Relaxed structures from a DFT study of B on Si's site next to C on O's site in SiO2 (P3221)

They can include metastable forms, forms that only their symmetry keeps from distorting, and reference structures, such as a clean host or a free molecule. Many lattices were held, and may come from another functional. Learned potentials proposed many of the starting structures, and made any amorphous part.

A supercell with the defect (1 B, 1 C, 47 O and 23 Si atoms, net moment 1 μB), relaxed in r2SCAN:
72
Lattice="0 -8.5203 -5.416 0 8.5203 -5.416 9.8384 0 -5.416" pbc="T T T"
O 8.172 0.6 -13.799
O 8.65 3.162 -13.404
O 6.348 -1.158 -13.144
Si 9.702 4.145 -12.683
Si 9.736 -4.246 -12.645
Si 7.27 0.043 -12.58
O 8.807 -3.073 -12.03
O 6.355 1.248 -12
O 8.793 5.217 -11.893
O 3.26 -0.623 -11.52
O 8.246 -0.55 -11.428
O 5.597 3.774 -11.418
Si 3.763 -2.018 -10.884
Si 8.65 6.453 -10.864
Si 8.761 -1.971 -10.845
Si 6.209 2.375 -10.837
O 7.663 -6.134 -10.276
O 5.24 -1.832 -10.265
O 7.668 2.627 -10.184
O 2.761 2.434 -10.137
O 2.745 -2.493 -9.731
O 7.739 -2.48 -9.697
O 0.295 1.775 -9.656
O 5.241 1.778 -9.687
O 7.632 6.054 -9.673
Si 8.649 -6.546 -9.074
Si 1.281 -2.263 -9.099
Si 6.255 -2.29 -9.095
Si 8.669 2.033 -9.052
Si 3.791 1.929 -8.996
Si 6.235 6.25 -8.896
O 5.797 -3.686 -8.419
O 0.81 -3.65 -8.422
O 8.079 0.675 -8.413
O 3.36 0.521 -8.335
O 5.784 4.828 -8.288
O 6.25 -1.15 -7.955
O 1.298 -1.078 -8.01
O 8.811 3.117 -7.861
O 3.848 -5.359 -7.809
O 3.845 3.064 -7.848
Si 4.757 -4.139 -7.264
Si 7.176 -0.026 -7.273
Si 2.507 -0.328 -7.23
Si 4.763 4.213 -7.197
O 3.747 -2.879 -7.012
O 1.353 -7.358 -6.558
O 6.197 1.049 -6.564
O 3.803 5.367 -6.614
C 3.453 -1.675 -6.356
O 0.833 3.257 -6.332
O 8.138 -0.725 -6.18
O 1.825 0.721 -6.195
O 0.828 -4.848 -6.043
O 5.652 3.589 -6.005
Si 1.309 -6.249 -5.391
Si 1.393 2.066 -5.403
Si 6.168 2.185 -5.413
B 3.811 -1.887 -4.857
O 0.4 -1.807 -4.793
O 0.274 6.731 -4.845
O 2.725 2.62 -4.676
O 5.122 -1.764 -4.539
O 0.262 1.696 -4.305
O 5.183 1.728 -4.216
O 2.898 -2.364 -3.963
Si 3.742 2.052 -3.559
Si 1.333 -2.239 -3.545
O 3.179 0.656 -2.973
O 0.811 -3.636 -2.938
O 1.272 -1.095 -2.405
Si 2.27 0.017 -1.796

A supercell with the defect (1 B, 1 C, 47 O and 23 Si atoms, net moment 1 μB), relaxed in HSE06:
72
Lattice="0 -8.5203 -5.416 0 8.5203 -5.416 9.8384 0 -5.416" pbc="T T T"
O 8.181 0.613 -13.783
O 8.658 3.176 -13.412
O 6.352 -1.143 -13.157
Si 9.714 4.141 -12.682
Si 9.749 -4.246 -12.644
Si 7.274 0.045 -12.578
O 8.819 -3.084 -12.022
O 6.363 1.244 -11.992
O 8.817 5.199 -11.867
O 3.268 -0.637 -11.534
O 8.243 -0.565 -11.435
O 5.59 3.764 -11.425
Si 3.759 -2.028 -10.886
Si 8.648 6.445 -10.861
Si 8.757 -1.979 -10.846
Si 6.201 2.371 -10.837
O 7.646 -6.136 -10.259
O 5.227 -1.842 -10.256
O 7.648 2.63 -10.169
O 2.746 2.43 -10.117
O 2.729 -2.491 -9.745
O 7.729 -2.485 -9.711
O 0.279 1.776 -9.668
O 5.224 1.772 -9.702
O 7.612 6.059 -9.688
Si 8.645 -6.539 -9.07
Si 1.279 -2.253 -9.094
Si 6.254 -2.288 -9.098
Si 8.666 2.04 -9.056
Si 3.788 1.929 -8.992
Si 6.227 6.26 -8.899
O 5.811 -3.677 -8.408
O 0.821 -3.635 -8.407
O 8.086 0.689 -8.402
O 3.371 0.529 -8.314
O 5.787 4.844 -8.278
O 1.315 -1.065 -8.014
O 6.263 -1.14 -7.973
O 3.857 3.07 -7.858
O 8.829 3.125 -7.874
O 3.855 -5.346 -7.826
Si 4.764 -4.138 -7.268
Si 7.187 -0.029 -7.277
Si 2.519 -0.331 -7.222
Si 4.77 4.212 -7.198
O 3.766 -2.872 -7.017
O 6.212 1.033 -6.552
O 3.807 5.353 -6.605
O 1.364 -7.369 -6.543
C 3.458 -1.691 -6.36
O 0.847 3.234 -6.357
O 8.148 -0.746 -6.2
O 1.838 0.707 -6.18
O 0.837 -4.861 -6.051
O 5.66 3.574 -6.019
Si 1.305 -6.256 -5.387
Si 1.39 2.055 -5.41
Si 6.163 2.176 -5.414
B 3.802 -1.892 -4.856
O 0.387 -1.806 -4.783
O 0.256 6.739 -4.82
O 2.705 2.618 -4.666
O 5.105 -1.763 -4.529
O 0.243 1.697 -4.33
O 5.162 1.725 -4.233
O 2.884 -2.357 -3.97
Si 3.734 2.057 -3.562
Si 1.327 -2.231 -3.543
O 3.181 0.669 -2.961
O 0.813 -3.623 -2.927
O 1.276 -1.084 -2.411
Si 2.277 0.016 -1.794

A supercell with the defect (1 B, 1 C, 47 O and 23 Si atoms, net moment 1 μB), relaxed in PBEsol:
72
Lattice="0 -8.5203 -5.416 0 8.5203 -5.416 9.8384 0 -5.416" pbc="T T T"
O 8.162 0.577 -13.823
O 8.628 3.149 -13.395
O 6.325 -1.168 -13.129
Si 9.69 4.145 -12.688
Si 9.728 -4.244 -12.642
Si 7.258 0.044 -12.584
O 8.79 -3.059 -12.046
O 6.339 1.259 -12.014
O 8.765 5.23 -11.918
O 3.259 -0.598 -11.504
O 8.244 -0.528 -11.419
O 5.604 3.793 -11.401
Si 3.766 -2.008 -10.882
Si 8.648 6.459 -10.867
Si 8.765 -1.96 -10.847
Si 6.216 2.38 -10.832
O 7.687 -6.13 -10.306
O 5.258 -1.822 -10.279
O 7.69 2.637 -10.196
O 2.784 2.451 -10.15
O 2.761 -2.496 -9.711
O 7.76 -2.482 -9.681
O 5.261 1.772 -9.666
O 7.649 6.043 -9.655
O 0.318 1.767 -9.637
Si 8.653 -6.555 -9.08
Si 1.279 -2.266 -9.101
Si 6.26 -2.298 -9.095
Si 3.794 1.921 -8.99
Si 8.673 2.026 -9.047
Si 6.234 6.241 -8.897
O 0.805 -3.669 -8.438
O 5.808 -3.717 -8.441
O 3.354 0.498 -8.351
O 8.069 0.654 -8.43
O 5.779 4.805 -8.302
O 1.265 -1.076 -8.004
O 6.231 -1.171 -7.931
O 3.836 -5.369 -7.784
O 3.826 3.047 -7.82
O 8.793 3.102 -7.834
Si 4.767 -4.144 -7.265
Si 7.16 -0.025 -7.271
Si 2.499 -0.342 -7.226
Si 4.752 4.213 -7.191
O 3.772 -2.854 -7.046
O 1.34 -7.338 -6.576
O 6.169 1.064 -6.582
O 3.783 5.381 -6.627
C 3.44 -1.697 -6.36
O 0.828 3.272 -6.318
O 8.128 -0.699 -6.156
O 1.825 0.72 -6.189
O 0.828 -4.822 -6.024
O 5.65 3.614 -5.981
Si 1.316 -6.237 -5.389
Si 1.401 2.072 -5.397
Si 6.171 2.193 -5.413
B 3.813 -1.89 -4.862
O 0.292 6.732 -4.873
O 0.419 -1.79 -4.811
O 2.746 2.642 -4.685
O 5.134 -1.767 -4.565
O 0.282 1.689 -4.28
O 5.207 1.722 -4.193
O 2.913 -2.353 -3.944
Si 3.749 2.05 -3.555
Si 1.333 -2.238 -3.546
O 0.808 -3.652 -2.957
O 3.176 0.639 -2.992
O 1.252 -1.102 -2.387
Si 2.263 0.021 -1.796

A supercell with the defect (1 B, 1 C, 47 O and 23 Si atoms, net moment 1 μB), relaxed in RPBE:
72
Lattice="0 -8.5203 -5.416 0 8.5203 -5.416 9.8384 0 -5.416" pbc="T T T"
O 8.168 0.552 -13.831
O 8.63 3.124 -13.374
O 6.314 -1.177 -13.111
Si 9.68 4.156 -12.688
Si 9.711 -4.247 -12.641
Si 7.255 0.043 -12.579
O 8.768 -3.054 -12.053
O 6.327 1.269 -12.027
O 8.732 5.259 -11.96
O 3.264 -0.579 -11.492
O 8.24 -0.516 -11.398
O 5.598 3.813 -11.384
Si 3.774 -1.998 -10.876
Si 8.649 6.471 -10.875
Si 8.761 -1.96 -10.84
Si 6.218 2.389 -10.833
O 7.715 -6.124 -10.313
O 5.272 -1.797 -10.273
O 2.801 2.473 -10.168
O 7.706 2.647 -10.211
O 2.774 -2.507 -9.702
O 7.767 -2.5 -9.662
O 5.277 1.767 -9.655
O 7.662 6.042 -9.651
O 0.345 1.747 -9.624
Si 8.669 -6.572 -9.077
Si 1.278 -2.282 -9.107
Si 6.26 -2.302 -9.08
Si 3.797 1.925 -8.995
Si 8.674 2.023 -9.046
Si 6.236 6.247 -8.9
O 0.792 -3.692 -8.453
O 5.77 -3.72 -8.438
O 3.345 0.49 -8.376
O 8.069 0.637 -8.447
O 5.769 4.798 -8.328
O 1.24 -1.087 -8.005
O 6.233 -1.188 -7.896
O 3.819 -5.399 -7.757
O 3.815 3.04 -7.805
O 8.764 3.093 -7.817
Si 7.162 -0.018 -7.265
Si 4.733 -4.149 -7.25
Si 2.478 -0.331 -7.241
Si 4.753 4.217 -7.193
O 3.681 -2.897 -7.01
O 1.334 -7.333 -6.593
O 6.161 1.08 -6.592
O 3.783 5.391 -6.629
C 3.434 -1.673 -6.363
O 0.824 3.33 -6.275
O 1.797 0.751 -6.222
O 8.142 -0.658 -6.131
O 0.819 -4.812 -6.014
O 5.671 3.637 -5.978
Si 1.323 -6.234 -5.393
Si 1.404 2.097 -5.393
Si 6.188 2.207 -5.413
B 3.825 -1.876 -4.869
O 0.311 6.718 -4.902
O 0.43 -1.788 -4.825
O 2.772 2.648 -4.696
O 5.149 -1.723 -4.574
O 0.3 1.693 -4.259
O 5.233 1.725 -4.182
O 2.93 -2.393 -3.961
Si 1.346 -2.256 -3.559
Si 3.761 2.039 -3.555
O 0.809 -3.675 -2.979
O 3.184 0.613 -3.015
O 1.259 -1.121 -2.389
Si 2.264 0.017 -1.803
